Relaxed point defects in MgCdZn2Se4 (I-42m)

Each is one defect in a periodic cell, named by the atoms that it adds and removes. Nearby atoms may have rearranged, and its site needn't be the most stable one. Unless it was free, the lattice is the bulk crystal's, which may come from another functional.

One interstitial N atom (Cd6Mg6NSe24Zn12, charge -1), loosely relaxed in r2SCAN+rVV10:
49
Lattice="2.8975 -8.6925 -5.8869 2.8975 8.6925 -5.8869 8.6925 -2.8975 5.8869" pbc="T T T"
Zn 5.823 -2.813 -8.915
Zn 8.943 -0.362 -8.419
Se 4.181 -4.124 -7.634
Se 4.436 1.508 -7.546
Se 7.257 -1.645 -7.276
Cd 5.43 -5.593 -5.877
Cd 5.769 0.01 -5.855
Mg 2.972 2.875 -5.947
Mg 8.661 2.889 -5.882
Mg 3.047 -8.365 -5.766
Cd 11.687 -0.064 -5.774
Mg 8.703 -3.045 -5.745
N 3.896 -6.774 -4.781
Se 5.295 -8.16 -4.546
Se 13.145 -4.166 -4.353
Se 4.317 4.35 -4.352
Se 4.254 -1.46 -4.293
Se 10.073 -1.497 -4.251
Se 7.255 1.504 -4.279
Se 7.164 -4.38 -4.248
Zn 3.128 -5.91 -3.245
Zn 8.626 -5.843 -2.909
Zn 5.758 -2.872 -2.895
Zn 11.621 -2.883 -2.903
Zn 2.832 0.039 -2.922
Zn 8.643 0.005 -2.894
Zn 5.757 2.93 -2.931
Zn 8.837 5.619 -2.859
Se 10.195 -10.176 -1.6
Se 4.359 -4.441 -1.616
Se 10.079 -4.308 -1.594
Se 1.339 -1.368 -1.577
Se 10.193 1.404 -1.57
Se 4.222 1.591 -1.602
Se 7.053 -1.29 -1.523
Se 7.232 4.332 -1.515
Se 7.273 -7.269 -1.42
Cd 2.893 -2.848 -0.061
Mg 11.508 -5.716 -0.031
Cd 8.583 -2.8 -0.015
Mg 5.477 0.118 0.066
Cd 8.769 2.897 0.071
Se 10.158 -1.364 1.521
Se 7.121 1.436 1.534
Se 10.235 -7.188 1.594
Se 7.271 -4.464 1.551
Se 4.551 -1.666 1.648
Zn 8.753 -5.816 2.95
Zn 8.631 0.034 2.883

One interstitial N atom (Cd6Mg6NSe24Zn12, charge +1, atomic moments summing to 1.4 μB), loosely relaxed in r2SCAN+rVV10:
49
Lattice="2.8975 -8.6925 -5.8869 2.8975 8.6925 -5.8869 8.6925 -2.8975 5.8869" pbc="T T T"
Zn 5.833 -2.964 -8.886
Zn 5.818 2.861 -8.833
Se 7.306 -1.523 -7.544
Se 4.322 1.43 -7.521
Se 4.412 -4.349 -7.409
Mg 8.713 -2.918 -5.956
Cd 5.836 -0.03 -5.957
Mg 2.962 2.897 -5.952
Mg 2.94 -2.934 -5.888
Mg 8.661 2.905 -5.852
Cd 5.843 -5.922 -5.841
Mg 2.906 8.54 -5.822
Se 7.3 -4.333 -4.364
Se 4.35 -1.499 -4.36
Se 10.13 -1.537 -4.375
Se 4.366 4.337 -4.406
Se 4.303 -7.351 -4.309
Se 12.994 -4.466 -4.329
Se 7.282 1.438 -4.332
Se 10.037 -7.424 -3.623
Zn 5.841 -8.729 -2.996
Zn 5.787 -2.928 -3.005
Zn 11.596 -2.931 -3.001
Zn 2.935 -0.046 -3
Zn 8.729 -0.047 -3.021
Zn 5.797 2.896 -3.038
Zn 8.445 -5.542 -2.656
Se 7.265 -1.491 -1.682
Se 10.246 1.346 -1.686
Se 4.375 1.432 -1.679
Se 7.193 4.415 -1.701
Se 4.411 -4.402 -1.611
Se 1.455 -1.417 -1.603
Se 10.209 -10.288 -1.499
Se 7.167 -7.243 -1.512
Se 10.214 -4.367 -1.53
Cd 8.736 2.903 -0.266
Mg 5.902 0.049 -0.245
Cd 8.744 -8.705 0.023
Cd 8.677 -2.879 0.022
Cd 3.015 -2.833 -0.025
N 7.27 1.384 0.533
Se 10.244 -1.422 1.526
Se 4.539 -1.303 1.503
Se 10.234 -7.231 1.564
Se 7.242 -4.404 1.571
Zn 8.762 -5.805 2.913
Zn 5.834 -2.883 2.874
Zn 9.017 -0.318 3.248

One interstitial N atom (Cd6Mg6NSe24Zn12, charge +3), loosely relaxed in r2SCAN+rVV10:
49
Lattice="2.8975 -8.6925 -5.8869 2.8975 8.6925 -5.8869 8.6925 -2.8975 5.8869" pbc="T T T"
Se 6.846 0.06 -10.567
Zn 5.862 -2.936 -8.783
Zn 9.1 -0.259 -8.391
Se 4.434 1.57 -7.492
Se 4.294 -4.234 -7.433
Se 7.273 -1.433 -7.387
Cd 5.767 5.702 -6.007
Mg 2.948 -2.716 -5.895
Mg 3.01 2.957 -5.871
Cd 5.642 -5.752 -5.765
Mg 8.697 -2.882 -5.78
Cd 5.809 0.117 -5.759
Mg 8.674 2.981 -5.803
N 3.993 -6.971 -4.444
Se 7.212 -4.292 -4.269
Se 13.242 -4.107 -4.346
Se 10.105 -1.382 -4.269
Se 4.395 4.357 -4.251
Se 4.3 -1.372 -4.212
Se 7.314 1.586 -4.193
Zn 2.968 -5.787 -3.073
Zn 8.69 -5.676 -2.905
Zn 5.826 -2.78 -2.901
Zn 11.599 -2.706 -2.89
Zn 8.724 0.09 -2.872
Zn 2.954 0.192 -2.907
Zn 5.856 2.981 -2.822
Se 10.178 -10.11 -1.571
Se 4.433 -4.391 -1.647
Se 10.222 -4.27 -1.62
Se 7.243 -7.097 -1.49
Se 7.243 -1.328 -1.525
Se 1.385 -1.216 -1.46
Se 4.353 1.57 -1.453
Se 10.269 1.576 -1.507
Se 7.371 4.548 -1.52
Mg 10.381 4.77 -1.191
Cd 8.761 -2.808 0.007
Mg 5.815 0.104 -0.01
Cd 8.485 2.732 0.041
Cd 8.734 -8.641 0.058
Se 10.28 -7.118 1.536
Se 4.271 -1.31 1.454
Se 7.256 -4.267 1.647
Se 10.236 -1.32 1.568
Se 7.163 1.408 1.724
Zn 8.782 -5.814 2.834
Zn 5.774 -2.602 2.787
Zn 8.774 0.005 2.977

One interstitial N atom (Cd6Mg6NSe24Zn12, charge -2, atomic moments summing to 0.7 μB), loosely relaxed in r2SCAN+rVV10:
49
Lattice="2.8975 -8.6925 -5.8869 2.8975 8.6925 -5.8869 8.6925 -2.8975 5.8869" pbc="T T T"
Zn 5.83 -2.952 -8.869
Zn 5.606 2.799 -8.765
Se 7.278 -1.49 -7.467
Se 4.4 -4.335 -7.38
Se 4.095 1.472 -7.378
Cd 5.817 -6.011 -5.901
Cd 5.793 0.07 -5.872
Mg 8.676 -2.912 -5.846
Cd 11.535 -0.003 -5.78
Mg 8.723 2.933 -5.779
Cd 5.834 5.785 -5.739
Se 7.248 -4.45 -4.367
Se 4.292 -1.533 -4.376
Se 4.174 4.217 -4.43
Se 13.015 -4.405 -4.32
Se 4.241 -7.337 -4.247
Se 10.029 -1.472 -4.219
Se 7.308 1.487 -4.234
Se 10.134 -7.19 -4.045
Zn 5.52 -3.27 -3.095
Zn 5.856 -8.749 -2.975
Zn 11.553 -2.966 -2.959
Zn 5.742 2.979 -2.994
Zn 8.63 -5.752 -2.805
Zn 3.177 0.027 -2.824
Zn 8.661 0.014 -2.622
Se 6.854 -1.753 -1.878
Se 10.463 1.84 -1.878
Se 7.219 4.386 -1.561
Se 10.162 -10.174 -1.475
Se 7.154 -7.223 -1.5
Se 4.223 -4.557 -1.508
Se 10.079 -4.286 -1.487
Se 1.617 -1.295 -1.489
Se 4.664 1.385 -1.46
N 8.7 -0.007 -0.634
Mg 10.838 -0.019 -0.208
Mg 6.579 0.055 -0.151
Mg 11.57 -5.774 -0.089
Cd 8.67 -2.434 -0.099
Cd 8.704 2.608 -0.103
Mg 11.564 5.717 0.036
Se 10.227 -7.166 1.54
Se 7.29 -4.153 1.464
Se 4.538 -1.306 1.506
Se 10.295 -1.475 1.827
Zn 8.958 -5.391 2.775
Zn 5.786 -2.856 2.952
Zn 8.749 -0.017 3.055

One interstitial N atom (Cd6Mg6NSe24Zn12, atomic moments summing to 0.7 μB), loosely relaxed in r2SCAN+rVV10:
49
Lattice="2.8975 -8.6925 -5.8869 2.8975 8.6925 -5.8869 8.6925 -2.8975 5.8869" pbc="T T T"
Zn 5.682 2.854 -8.866
Zn 5.815 -2.883 -8.843
Zn 8.956 -0.153 -8.616
Se 4.306 -4.302 -7.463
Se 7.296 -1.484 -7.43
Se 4.271 1.471 -7.401
Cd 6.007 -5.661 -6.045
Mg 2.894 -2.904 -5.858
Mg 8.726 -2.883 -5.855
Mg 2.883 2.914 -5.854
Cd 5.788 0.005 -5.848
Cd 11.668 -0.001 -5.8
Se 4.99 -7.716 -4.621
N 3.289 -7.038 -4.407
Se 7.307 -4.281 -4.272
Se 13.098 -4.289 -4.287
Se 4.293 -1.485 -4.285
Se 10.141 -1.496 -4.277
Se 7.328 1.471 -4.319
Se 4.329 4.323 -4.304
Zn 5.855 2.905 -2.987
Zn 8.716 5.741 -2.954
Zn 8.716 -5.795 -2.931
Zn 5.753 -2.911 -2.923
Zn 11.605 -2.922 -2.899
Zn 2.844 -0.024 -2.911
Zn 8.713 -0.019 -2.93
Zn 11.55 2.94 -2.911
Se 4.463 1.382 -1.66
Se 10.124 -10.148 -1.632
Se 4.333 -4.446 -1.63
Se 10.181 -4.395 -1.553
Se 7.209 -1.437 -1.586
Se 10.165 1.411 -1.556
Se 7.207 4.388 -1.565
Se 7.293 -7.196 -1.494
Se 1.303 -1.358 -1.548
Cd 2.853 -2.876 -0.075
Mg 5.777 -5.788 -0.027
Cd 8.694 -2.897 0.018
Mg 5.826 -0.006 -0.006
Cd 8.712 2.926 0.018
Mg 11.503 -11.39 0.076
Se 4.448 -1.499 1.539
Se 10.139 -7.117 1.629
Se 7.193 -4.398 1.553
Se 10.172 -1.406 1.596
Se 7.21 1.43 1.573
Zn 8.681 0.003 2.936

One interstitial N atom (Cd6Mg6NSe24Zn12, charge +2, atomic moments summing to 0.7 μB), loosely relaxed in r2SCAN+rVV10:
49
Lattice="2.8975 -8.6925 -5.8869 2.8975 8.6925 -5.8869 8.6925 -2.8975 5.8869" pbc="T T T"
Zn 5.848 -2.956 -8.935
Se 7.292 -1.5 -7.578
Se 4.301 -4.344 -7.521
Se 4.33 1.462 -7.528
Mg 8.727 -2.878 -6.01
Cd 5.832 -0.015 -5.973
Mg 2.962 2.914 -5.96
Cd 5.806 -5.907 -5.91
Mg 2.913 8.49 -5.81
Se 7.228 -4.245 -4.451
Se 4.355 -1.507 -4.397
Se 10.121 -1.513 -4.395
Se 7.316 1.448 -4.385
Se 4.379 4.322 -4.411
Se 4.296 -7.334 -4.35
Se 12.967 -4.467 -4.324
Se 9.968 -7.435 -3.348
Zn 5.815 -8.757 -3.083
Zn 5.818 2.884 -3.057
Zn 2.931 -5.824 -2.955
Zn 5.775 -2.871 -2.991
Zn 11.621 -2.872 -3.024
Zn 2.986 -0.097 -2.987
Zn 8.734 -0.023 -3.031
Zn 11.629 2.884 -2.916
Zn 8.369 -5.246 -2.662
Se 7.322 -7.249 -1.713
Se 7.268 -1.443 -1.67
Se 4.406 1.421 -1.67
Se 7.2 4.382 -1.692
Se 4.465 -4.434 -1.638
Se 1.481 -1.44 -1.589
Se 10.179 1.369 -1.623
Se 10.205 -10.34 -1.508
Se 10.221 -4.295 -1.543
Mg 5.916 0.059 -0.169
Cd 8.627 2.858 -0.153
Cd 8.777 -8.716 0.033
Mg 5.841 -5.824 -0.022
Mg 11.583 -5.828 0.003
Cd 3.045 -2.889 -0.044
Cd 8.653 -2.851 0.036
N 7.179 1.388 0.853
Se 10.306 -1.481 1.513
Se 4.545 -1.352 1.5
Se 10.207 -7.22 1.592
Se 7.265 -4.439 1.55
Zn 5.833 -2.951 2.849
Zn 9.149 -0.556 3.328

One interstitial Al atom (AlCd6Mg6Se24Zn12, charge +3), loosely relaxed in r2SCAN+rVV10:
49
Lattice="2.8975 -8.6925 -5.8869 2.8975 8.6925 -5.8869 8.6925 -2.8975 5.8869" pbc="T T T"
Zn 8.672 -0.028 -8.873
Zn 6.032 -2.923 -8.832
Zn 5.775 2.925 -8.816
Se 4.264 -4.287 -7.521
Se 7.289 -1.455 -7.452
Se 4.336 1.499 -7.441
Mg 8.686 -2.902 -5.922
Cd 5.798 0.005 -5.866
Mg 2.905 2.908 -5.904
Mg 8.645 2.882 -5.911
Cd 5.877 -6.009 -5.697
Mg 2.896 -2.895 -5.709
Se 7.223 -4.264 -4.357
Se 10.078 -1.476 -4.371
Se 4.347 4.304 -4.372
Se 4.196 -7.348 -4.291
Se 12.99 -4.398 -4.272
Se 4.334 -1.458 -4.278
Se 7.274 1.48 -4.311
Al 11.573 -5.811 -2.997
Zn 11.579 -2.66 -2.953
Zn 8.693 0.006 -3.006
Zn 5.794 2.891 -3.001
Zn 8.443 -5.771 -2.948
Zn 5.751 -2.907 -2.921
Zn 2.889 -0.043 -2.916
Se 7.146 4.434 -1.667
Se 10.097 -10.232 -1.581
Se 7.145 -7.237 -1.595
Se 4.372 -4.39 -1.594
Se 10.204 -4.421 -1.639
Se 1.404 -1.446 -1.589
Se 7.249 -1.435 -1.631
Se 10.215 1.35 -1.645
Se 4.349 1.457 -1.618
Cd 8.678 2.896 -0.34
Mg 5.759 -0.037 -0.156
Cd 8.672 -8.666 -0.028
Cd 2.954 -2.864 -0.015
Cd 8.52 -2.781 0.16
Se 4.427 -1.344 1.536
Se 10.145 -7.247 1.578
Se 7.185 -4.447 1.569
Se 10.23 -1.444 1.556
Se 7.257 1.478 1.601
Zn 8.706 -5.809 2.925
Zn 5.769 -2.915 2.85
Zn 8.687 -0.251 2.953
Mg 8.703 -2.905 5.79

One interstitial Al atom (AlCd6Mg6Se24Zn12, charge +1), loosely relaxed in r2SCAN+rVV10:
49
Lattice="2.8975 -8.6925 -5.8869 2.8975 8.6925 -5.8869 8.6925 -2.8975 5.8869" pbc="T T T"
Zn 6.018 -2.732 -8.726
Se 4.354 -4.336 -7.464
Se 4.313 1.526 -7.474
Se 7.373 -1.359 -7.38
Cd 5.86 -5.869 -5.858
Cd 5.737 0.047 -5.855
Mg 2.929 8.644 -5.861
Mg 8.691 -2.902 -5.85
Cd 11.562 0.041 -5.846
Se 4.301 -7.281 -4.308
Se 7.278 -4.317 -4.305
Se 13.058 -4.313 -4.261
Se 4.324 -1.52 -4.325
Se 10.117 -1.505 -4.316
Se 7.269 1.502 -4.331
Se 4.34 4.334 -4.301
Zn 5.852 -8.617 -2.957
Zn 2.911 -5.768 -2.954
Zn 8.659 -0.029 -3.026
Zn 5.788 2.863 -2.963
Zn 8.653 5.778 -2.991
Zn 8.677 -5.77 -2.919
Zn 5.809 -2.895 -2.94
Zn 11.584 -2.853 -2.91
Zn 2.91 -0.096 -2.928
Se 10.163 1.409 -1.76
Se 7.222 -7.17 -1.554
Se 4.393 -4.378 -1.596
Se 10.193 -4.376 -1.59
Se 1.397 -1.453 -1.573
Se 7.218 -1.406 -1.598
Se 4.387 1.376 -1.607
Se 7.128 4.419 -1.623
Se 10.081 -10.281 -1.48
Cd 8.636 2.912 -0.208
Mg 11.545 0.025 -0.081
Mg 5.782 -5.773 -0.004
Mg 11.592 -5.782 -0.024
Cd 2.949 -2.883 -0.012
Cd 8.683 -2.908 -0.03
Mg 5.807 -0.01 -0.024
Se 10.213 -7.198 1.547
Se 7.196 -4.358 1.557
Se 10.196 -1.488 1.609
Se 4.389 -1.377 1.575
Se 7.189 1.395 1.62
Al 10.07 1.529 1.703
Zn 8.708 -5.78 2.865
Zn 8.552 -0.244 3.027

One interstitial Al atom (AlCd6Mg6Se24Zn12, charge -1), loosely relaxed in r2SCAN+rVV10:
49
Lattice="2.8975 -8.6925 -5.8869 2.8975 8.6925 -5.8869 8.6925 -2.8975 5.8869" pbc="T T T"
Zn 5.261 -1.835 -8.326
Se 7.464 -1.307 -7.379
Se 4.317 1.586 -7.426
Se 3.94 -5.343 -7.187
Mg 3.294 -2.997 -6.313
Mg 3.034 -8.198 -6.13
Mg 8.805 -2.913 -5.947
Cd 5.821 0.082 -5.846
Cd 5.545 5.809 -5.816
Cd 6.106 -5.999 -5.729
Se 13.098 -3.679 -4.552
Se 4.29 -1.511 -4.431
Se 10.035 -1.337 -4.359
Se 7.291 -4.19 -4.334
Se 7.263 1.568 -4.297
Se 4.412 -7.25 -4.176
Se 4.248 4.222 -4.109
Al 1.856 4.625 -3.21
Zn 2.789 -0.101 -3.064
Zn 2.884 -5.71 -2.975
Zn 8.692 -5.727 -3.016
Zn 5.715 -2.855 -2.967
Zn 11.553 -2.665 -3.015
Zn 8.636 0.064 -2.953
Zn 5.958 -8.628 -2.893
Zn 8.454 5.519 -2.917
Zn 5.817 2.858 -2.81
Se 9.838 -10.278 -1.733
Se 10.324 -4.419 -1.745
Se 4.343 1.226 -1.672
Se 10.209 1.419 -1.67
Se 7.278 -7.071 -1.565
Se 7.228 -1.468 -1.625
Se 1.302 -1.37 -1.605
Se 4.288 -4.275 -1.538
Se 7.292 4.103 -1.351
Cd 8.709 -3.099 -0.163
Mg 5.734 -5.752 -0.053
Mg 5.689 -0.195 -0.07
Cd 8.76 -8.605 0.011
Mg 11.518 0.06 0.04
Cd 9.216 2.634 0.512
Se 10.064 -1.526 1.441
Se 6.959 1.38 1.419
Se 10.312 -7.071 1.451
Se 7.171 -4.399 1.521
Se 4.293 -1.533 1.577
Zn 8.27 -0.271 2.635
Zn 8.7 -5.821 2.83

One interstitial Al atom (AlCd6Mg6Se24Zn12, charge -3), loosely relaxed in r2SCAN+rVV10:
49
Lattice="2.8975 -8.6925 -5.8869 2.8975 8.6925 -5.8869 8.6925 -2.8975 5.8869" pbc="T T T"
Zn 6.003 -2.742 -8.862
Se 7.451 -1.376 -7.477
Se 4.373 1.43 -7.496
Se 4.536 -4.027 -7.419
Cd 5.787 -5.852 -5.969
Mg 8.743 -3.006 -6.025
Mg 8.593 2.841 -6.018
Cd 5.753 -0.131 -5.928
Mg 2.961 2.746 -5.886
Cd 11.352 0.415 -5.693
Se 4.137 -7.275 -4.525
Se 10.194 -1.611 -4.479
Se 7.269 -4.323 -4.411
Se 4.212 -1.559 -4.392
Se 7.246 1.397 -4.412
Se 4.308 4.324 -4.408
Se 13.201 -4.184 -4.202
Zn 8.633 -0.244 -3.15
Zn 5.658 -8.468 -3.089
Zn 2.85 -5.813 -3.082
Zn 5.709 -2.988 -3.069
Zn 8.854 -5.638 -3.005
Zn 5.653 2.737 -3.042
Zn 11.563 -2.997 -2.859
Zn 2.973 -0.086 -2.868
Zn 11.228 2.954 -2.468
Zn 9.381 4.741 -2.375
Se 7.179 -7.087 -1.782
Se 7.108 -1.503 -1.794
Se 6.979 4.153 -1.7
Se 4.297 -4.389 -1.628
Se 10.084 0.903 -1.591
Se 10.027 -4.202 -1.45
Se 1.437 -1.356 -1.498
Se 4.445 1.289 -1.521
Se 10.424 -9.226 -1.359
Mg 11.119 5.8 -0.421
Cd 9.147 3.125 -0.329
Mg 11.381 -5.843 -0.056
Cd 2.979 -2.817 0.036
Mg 6.102 -0.006 0.062
Cd 8.031 -2.304 0.649
Se 7.443 -4.875 1.275
Se 7.45 1.748 1.416
Se 4.317 -1.134 1.549
Se 10.337 -1.366 1.737
Se 10.1 -7.074 1.812
Al 6.461 -1.75 2.677
Zn 8.996 0.436 2.797

One interstitial Al atom (AlCd6Mg6Se24Zn12, charge -2, atomic moments summing to 0.5 μB), relaxed in r2SCAN+rVV10:
49
Lattice="2.8975 -8.6925 -5.8869 2.8975 8.6925 -5.8869 8.6925 -2.8975 5.8869" pbc="T T T"
Zn 5.15 -1.738 -8.199
Se 7.563 -1.386 -7.464
Se 4.254 1.755 -7.446
Se 4.001 -5.208 -7.258
Mg 3.389 -2.849 -6.334
Mg 2.99 -8.318 -6.062
Cd 5.617 -0.107 -6.063
Mg 8.845 -2.959 -6.011
Mg 8.607 2.832 -5.926
Cd 5.61 5.767 -5.832
Cd 6.053 -5.978 -5.739
Se 13 -3.685 -4.524
Se 7.301 -4.189 -4.359
Se 10.038 -1.366 -4.407
Se 7.141 1.403 -4.434
Se 4.27 -1.545 -4.263
Se 4.398 -7.272 -4.189
Se 4.361 4.142 -4.159
Al 2.088 4.744 -3.241
Zn 8.6 0.039 -3.065
Zn 2.874 -5.675 -3.016
Zn 8.7 -5.712 -3.02
Zn 11.547 -2.601 -2.957
Zn 2.788 -0.112 -2.977
Zn 5.994 -8.658 -2.92
Zn 5.762 -2.881 -2.91
Zn 5.901 2.78 -2.851
Zn 8.477 5.517 -2.923
Se 10.153 1.403 -1.775
Se 10.297 -4.389 -1.742
Se 7.297 -7.089 -1.589
Se 7.274 -1.463 -1.612
Se 1.283 -1.434 -1.57
Se 4.364 1.245 -1.634
Se 4.33 -4.334 -1.536
Se 7.347 4.044 -1.389
Cd 8.708 -3.113 -0.122
Mg 5.757 -0.163 -0.069
Cd 8.774 -8.634 -0.013
Mg 11.429 0.147 0.057
Cd 9.316 2.544 0.534
Se 10.33 -7.056 1.375
Se 7.146 -4.451 1.504
Se 10.097 -1.561 1.468
Se 4.359 -1.537 1.532
Se 7.02 1.389 1.45
Zn 8.349 -0.255 2.663
Zn 8.714 -5.865 2.789
Se 7.004 -1.601 4.145

One interstitial Al atom (AlCd6Mg6Se24Zn12, atomic moments summing to 0.4 μB), relaxed in r2SCAN+rVV10:
49
Lattice="2.8975 -8.6925 -5.8869 2.8975 8.6925 -5.8869 8.6925 -2.8975 5.8869" pbc="T T T"
Zn 5.36 -1.814 -8.649
Se 4.329 1.516 -7.464
Se 7.389 -1.325 -7.418
Se 3.974 -5.204 -7.123
Mg 3.061 -8.2 -6.166
Mg 3.036 -3.063 -6.039
Mg 8.713 -2.898 -5.935
Cd 5.805 0.049 -5.827
Cd 5.596 5.812 -5.825
Cd 6.099 -6.004 -5.693
Se 13.004 -3.639 -4.671
Se 4.307 -1.556 -4.396
Se 9.995 -1.359 -4.354
Se 7.315 -4.231 -4.284
Se 7.271 1.536 -4.293
Se 4.386 -7.279 -4.181
Se 4.25 4.179 -4.198
Al 1.937 4.617 -3.192
Zn 8.746 -5.738 -2.972
Zn 11.514 -2.68 -3.014
Zn 2.843 -0.128 -3.019
Zn 11.547 2.881 -2.986
Zn 8.498 5.599 -2.994
Zn 5.939 -8.634 -2.886
Zn 2.91 -5.745 -2.945
Zn 5.74 -2.891 -2.923
Zn 8.633 0.052 -2.928
Zn 5.78 2.814 -2.866
Se 9.895 -10.237 -1.773
Se 10.36 -4.423 -1.687
Se 7.291 -7.101 -1.573
Se 7.241 -1.477 -1.591
Se 1.317 -1.385 -1.594
Se 4.368 1.238 -1.628
Se 10.183 1.407 -1.589
Se 4.302 -4.31 -1.522
Se 7.192 4.226 -1.484
Cd 8.728 -3.079 -0.113
Cd 8.723 -8.668 -0.002
Mg 5.752 -5.785 -0.046
Mg 5.781 -0.13 -0.029
Mg 11.563 -0.03 -0.01
Cd 8.953 2.921 0.196
Se 7.176 -4.415 1.529
Se 10.133 -1.533 1.486
Se 7.127 1.44 1.461
Se 10.199 -7.167 1.557
Se 4.311 -1.469 1.557
Zn 8.401 -0.239 2.677

One interstitial Al atom (AlCd16Mg16Se64Zn32, charge +2, atomic moments summing to 0.6 μB), relaxed in r2SCAN+rVV10:
129
Lattice="11.59 11.59 0 -11.59 11.59 0 0 11.59 11.7738" pbc="T T T"
Se 4.362 10.178 1.54
Se 1.411 12.976 1.549
Se -1.433 15.973 1.515
Se -4.369 18.777 1.505
Se -1.421 4.376 1.572
Se -4.398 7.195 1.575
Se 1.386 7.193 1.572
Se -7.215 10.17 1.588
Se -1.425 10.167 1.562
Se -4.43 12.949 1.611
Se -10.192 12.994 1.594
Se 7.195 12.993 1.569
Se -7.259 15.939 1.598
Se 4.384 15.965 1.572
Se 1.443 18.811 1.605
Se -1.38 21.806 1.615
Zn 2.849 5.788 2.944
Zn -0.022 8.679 2.931
Zn 2.883 11.571 2.939
Zn -5.831 14.466 2.944
Zn 5.781 14.47 2.934
Zn 11.568 14.485 2.938
Zn 8.678 17.371 2.924
Zn 5.788 20.263 2.937
Zn 2.887 23.168 2.941
Zn 5.703 8.769 2.991
Zn -2.897 11.54 2.952
Zn 8.675 11.622 2.952
Zn 0.074 14.392 2.999
Zn 2.927 17.368 2.951
Zn 0.019 20.28 2.95
Zn -2.902 17.369 3.089
Se -1.505 7.272 4.291
Se -4.322 10.085 4.305
Se 1.476 10.083 4.292
Se -7.293 13.063 4.309
Se -1.507 13.068 4.292
Se 4.292 13.064 4.295
Se -10.117 15.882 4.306
Se -4.338 15.873 4.306
Se 1.478 15.899 4.293
Se 7.277 15.879 4.287
Se -7.288 18.848 4.288
Se -1.477 18.876 4.311
Se 4.305 18.867 4.311
Se -4.304 21.678 4.284
Se 1.483 21.687 4.309
Se -1.493 24.666 4.314
Cd -0.01 5.794 5.853
Mg -2.9 8.685 5.86
Mg 2.886 8.677 5.872
Cd -0.008 11.573 5.873
Cd 5.777 11.566 5.87
Mg -2.899 14.479 5.886
Mg 2.88 14.474 5.872
Mg 8.673 14.478 5.867
Cd -5.803 17.385 5.899
Cd -0.011 17.356 5.899
Cd 5.786 17.353 5.852
Mg -2.916 20.271 5.887
Mg 2.889 20.274 5.88
Cd -0.01 23.167 5.882
Cd 5.792 23.169 5.88
Mg 2.892 26.07 5.878
Se -4.318 13.08 7.447
Se 1.465 18.871 7.444
Se 7.252 18.878 7.437
Se -1.498 21.674 7.445
Se 4.295 21.688 7.45
Se 1.486 24.654 7.446
Se -1.477 27.464 7.446
Se -1.512 10.092 7.463
Se 1.473 13.068 7.455
Se -7.286 15.886 7.451
Se -1.507 15.885 7.465
Se 4.286 15.901 7.453
Se -10.114 18.847 7.46
Se -4.314 18.867 7.463
Se -7.299 21.675 7.457
Se -4.313 24.65 7.454
Zn 0.075 8.773 8.746
Zn 5.669 14.364 8.722
Zn 8.687 17.382 8.659
Zn -2.896 11.622 8.805
Zn 2.876 11.571 8.806
Zn -5.793 14.488 8.822
Zn -0.019 14.472 8.818
Zn -8.665 17.381 8.813
Zn -2.913 17.372 8.83
Zn 2.841 17.371 8.804
Zn -5.804 20.272 8.821
Zn -0.022 20.264 8.82
Zn 5.764 20.281 8.806
Zn -2.92 23.128 8.802
Zn 2.886 23.166 8.819
Zn 0.022 26.06 8.806
Se 4.328 18.813 10.145
Se 7.164 21.803 10.145
Se -1.384 24.541 10.136
Se -1.42 12.993 10.19
Se -4.394 15.966 10.189
Se 1.386 15.965 10.181
Se -7.203 18.785 10.183
Se -1.423 18.783 10.181
Se -10.18 21.766 10.21
Se -4.394 21.756 10.189
Se 1.395 21.759 10.167
Se -7.236 24.561 10.205
Se 4.378 24.584 10.164
Se 1.443 27.532 10.158
Se -4.378 27.576 10.237
Se -1.438 30.376 10.241
Mg 0.005 11.614 11.767
Cd 2.846 14.465 11.76
Mg -0.023 17.375 11.762
Mg 5.578 17.38 11.76
Cd -8.666 20.275 11.766
Cd -2.909 20.256 11.764
Cd 2.847 20.274 11.762
Cd 8.69 20.53 11.766
Mg -5.817 23.139 11.765
Mg -0.002 23.142 11.762
Mg 5.775 23.203 11.762
Cd -2.908 25.814 11.76
Cd 2.924 26.054 11.769
Cd 8.684 26.075 11.767
Al -2.911 28.954 11.753
Mg 0.187 28.969 11.768
Mg 5.795 28.966 11.767

One interstitial P atom (Cd6Mg6PSe24Zn12, charge -3), loosely relaxed in r2SCAN+rVV10:
49
Lattice="2.8975 -8.6925 -5.8869 2.8975 8.6925 -5.8869 8.6925 -2.8975 5.8869" pbc="T T T"
Zn 5.813 -2.894 -8.865
Zn 5.669 2.794 -8.852
Se 4.307 -4.367 -7.624
Se 7.277 -1.481 -7.45
Se 4.198 1.468 -7.433
Cd 5.731 -5.921 -6.048
Cd 11.565 -0.06 -5.91
Mg 8.684 -2.903 -5.818
Cd 5.798 0.067 -5.833
Cd 5.847 5.735 -5.804
Mg 8.632 2.941 -5.745
Se 4.237 -1.582 -4.502
Se 7.124 -4.379 -4.438
Se 13.039 -4.334 -4.354
Se 4.266 -7.345 -4.348
Se 4.281 4.251 -4.32
Se 10.036 -1.425 -4.229
Se 7.304 1.462 -4.169
Se 9.796 -6.97 -3.937
Zn 5.517 -3.118 -3.153
Zn 5.805 -8.717 -2.968
Zn 11.531 -2.924 -2.978
Zn 5.799 2.924 -2.893
Zn 8.385 -5.581 -2.72
Zn 3.314 -0.131 -2.734
Zn 8.662 0.01 -2.45
Se 10.55 1.776 -1.888
Se 6.815 -1.716 -1.828
Se 10.248 -10.125 -1.652
Se 4.256 -4.546 -1.579
Se 10.037 -4.218 -1.511
Se 1.61 -1.405 -1.529
Se 7.248 4.399 -1.52
Se 7.04 -7.216 -1.44
Se 4.655 1.368 -1.386
Mg 11.55 -5.807 -0.268
Cd 8.733 -2.511 0.044
Mg 11.278 0.042 -0.026
P 8.741 0.062 -0.004
Cd 8.668 2.662 0.003
Mg 6.222 -0.033 0.126
Se 10.296 -7.234 1.394
Se 7.277 -4.219 1.469
Se 4.458 -1.389 1.582
Se 10.62 -1.642 1.89
Zn 8.753 0.015 2.477
Zn 8.987 -5.553 2.679
Zn 5.838 -2.898 2.985
Mg 8.673 -2.961 5.79
